Relaxed structures: MgAg2SnS4

In MgAg2SnS4, every Ag atom was replaced by Li, Na or Cu. Each began in the structure of MgAg2SnS4, and the atoms and the lattice relaxed within its symmetry.

MgAg2SnS4 (P-42m), relaxed in HSE06 (VASP):
{"group": "P-42m", "cell": {"a": 5.656, "c": 6.004}, "sites": [["Ag", "2e", 0, 0.5, 0], ["Mg", "1b", 0.5, 0.5, 0.5], ["S", "4n", 0.2461, 0.2461, 0.268], ["Sn", "1c", 0, 0, 0.5]]}

MgAg2SnS4 (P-42m), relaxed in SOGGA (VASP):
{"group": "P-42m", "cell": {"a": 5.636, "c": 5.773}, "sites": [["Ag", "2e", 0, 0.5, 0], ["Mg", "1b", 0.5, 0.5, 0.5], ["S", "4n", 0.2475, 0.2475, 0.257], ["Sn", "1c", 0, 0, 0.5]]}

MgLi2SnS4 (P-42m), relaxed in PBEsol (VASP) (doubtful: two programs disagree under PBEsol):
{"group": "P-42m", "cell": {"a": 5.532, "c": 5.684}, "sites": [["Li", "2e", 0, 0.5, 0], ["Mg", "1b", 0.5, 0.5, 0.5], ["S", "4n", 0.2475, 0.2475, 0.2471], ["Sn", "1c", 0, 0, 0.5]]}

MgLi2SnS4 (P-42m), relaxed in r2SCAN (VASP) (doubtful: two programs disagree under PBEsol):
{"group": "P-42m", "cell": {"a": 5.554, "c": 5.707}, "sites": [["Li", "2e", 0, 0.5, 0], ["Mg", "1b", 0.5, 0.5, 0.5], ["S", "4n", 0.2474, 0.2474, 0.2495], ["Sn", "1c", 0, 0, 0.5]]}

MgLi2SnS4 (P-42m), relaxed in SOGGA (VASP):
{"group": "P-42m", "cell": {"a": 5.516, "c": 5.666}, "sites": [["Li", "2e", 0, 0.5, 0], ["Mg", "1b", 0.5, 0.5, 0.5], ["S", "4n", 0.2473, 0.2473, 0.2465], ["Sn", "1c", 0, 0, 0.5]]}

MgNa2SnS4 (P-42m), relaxed in PBEsol (VASP):
{"group": "P-42m", "cell": {"a": 5.585, "c": 6.604}, "sites": [["Mg", "1b", 0.5, 0.5, 0.5], ["Na", "2e", 0, 0.5, 0], ["S", "4n", 0.2459, 0.2459, 0.2841], ["Sn", "1c", 0, 0, 0.5]]}

MgNa2SnS4 (P-42m), relaxed in r2SCAN (VASP):
{"group": "P-42m", "cell": {"a": 5.604, "c": 6.572}, "sites": [["Mg", "1b", 0.5, 0.5, 0.5], ["Na", "2e", 0, 0.5, 0], ["S", "4n", 0.2458, 0.2458, 0.2841], ["Sn", "1c", 0, 0, 0.5]]}

MgNa2SnS4 (P-42m), relaxed in SOGGA (VASP):
{"group": "P-42m", "cell": {"a": 5.567, "c": 6.605}, "sites": [["Mg", "1b", 0.5, 0.5, 0.5], ["Na", "2e", 0, 0.5, 0], ["S", "4n", 0.2457, 0.2457, 0.2842], ["Sn", "1c", 0, 0, 0.5]]}

MgCu2SnS4 (P-42m), relaxed in HSE06 (VASP):
{"group": "P-42m", "cell": {"a": 5.537, "c": 5.429}, "sites": [["Cu", "2e", 0, 0.5, 0], ["Mg", "1b", 0.5, 0.5, 0.5], ["S", "4n", 0.2484, 0.2484, 0.2352], ["Sn", "1c", 0, 0, 0.5]]}

MgCu2SnS4 (P-42m), relaxed in PBEsol (VASP):
{"group": "P-42m", "cell": {"a": 5.489, "c": 5.369}, "sites": [["Cu", "2e", 0, 0.5, 0], ["Mg", "1b", 0.5, 0.5, 0.5], ["S", "4n", 0.2508, 0.2508, 0.2244], ["Sn", "1c", 0, 0, 0.5]]}

MgCu2SnS4 (P-42m), relaxed in SOGGA (VASP):
{"group": "P-42m", "cell": {"a": 5.471, "c": 5.342}, "sites": [["Cu", "2e", 0, 0.5, 0], ["Mg", "1b", 0.5, 0.5, 0.5], ["S", "4n", 0.2506, 0.2506, 0.2236], ["Sn", "1c", 0, 0, 0.5]]}

MgNa2SnS4 (P-42m), held on the lattice of MgAg2SnS4, relaxed in HSE06 (VASP):
{"group": "P-42m", "cell": {"a": 5.656, "c": 6.004}, "sites": [["Mg", "1b", 0.5, 0.5, 0.5], ["Na", "2e", 0, 0.5, 0], ["S", "4n", 0.2463, 0.2463, 0.2783], ["Sn", "1c", 0, 0, 0.5]]}

MgNa2SnS4 (P-42m), held on the lattice of MgAg2SnS4, relaxed in PBEsol (VASP):
{"group": "P-42m", "cell": {"a": 5.652, "c": 5.805}, "sites": [["Mg", "1b", 0.5, 0.5, 0.5], ["Na", "2e", 0, 0.5, 0], ["S", "4n", 0.2476, 0.2476, 0.2743], ["Sn", "1c", 0, 0, 0.5]]}

MgNa2SnS4 (P-42m), held on the lattice of MgAg2SnS4, relaxed in r2SCAN (VASP):
{"group": "P-42m", "cell": {"a": 5.646, "c": 5.971}, "sites": [["Mg", "1b", 0.5, 0.5, 0.5], ["Na", "2e", 0, 0.5, 0], ["S", "4n", 0.2472, 0.2472, 0.2764], ["Sn", "1c", 0, 0, 0.5]]}

MgNa2SnS4 (P-42m), held on the lattice of MgAg2SnS4, relaxed in SOGGA (VASP):
{"group": "P-42m", "cell": {"a": 5.636, "c": 5.772}, "sites": [["Mg", "1b", 0.5, 0.5, 0.5], ["Na", "2e", 0, 0.5, 0], ["S", "4n", 0.2476, 0.2476, 0.2739], ["Sn", "1c", 0, 0, 0.5]]}
